Relaxed surfaces of As2S3 (I213)

Miller indices refer to the conventional cell with roughly a = 9.3 Å. A slab's termination, or an adsorbate's site, needn't be the most stable one. Unless it was free, the lattice is the bulk crystal's, which may come from another functional.

A (301) slab (16 As and 24 S atoms), relaxed in r2SCAN+rVV10 with the first 13 atoms held:
40
Lattice="9.4178 0 0 4.7089 14.8909 0 0 0 25.8713" pbc="T T F"
As 8.453 0.269 11.312
S 7.188 11.168 11.447
As 3.744 7.177 11.581
S 4.709 13.362 12.309
As 5.674 9.813 12.46
S 6.939 0.745 12.936
S 7.063 8.072 12.896
S 11.772 8.308 12.975
As 10.383 6.567 13.412
S 9.418 3.017 13.562
As 8.453 9.203 14.29
S 2.479 5.212 14.425
As 8.453 1.22 14.559
S 1.989 5.39 6.927
S 7.236 12.455 7.462
S 4.666 0.391 7.71
As 3.396 6.294 8.111
S 7.426 2.332 8.399
As 6.56 4.339 8.375
As 8.613 13.346 8.751
S 4.599 4.077 9.056
As 5.767 1.142 9.492
S 11.742 14.155 9.879
S 2.191 6.656 10.047
As 5.843 12.685 10.407
S 7.345 14.351 10.432
S 4.706 8.975 10.587
S 9.424 7.407 15.286
As 10.408 3.841 15.406
S 2.384 2.015 15.649
As 5.36 0.676 15.749
S 6.81 9.432 15.869
S 7.008 2.212 16
S 11.032 13.549 16.068
S 7.571 12.886 16.969
S 9.79 10.592 17.443
As 7.523 10.666 17.586
As 2.961 2.399 17.728
As 9.678 12.857 17.791
S 4.649 1.034 17.952
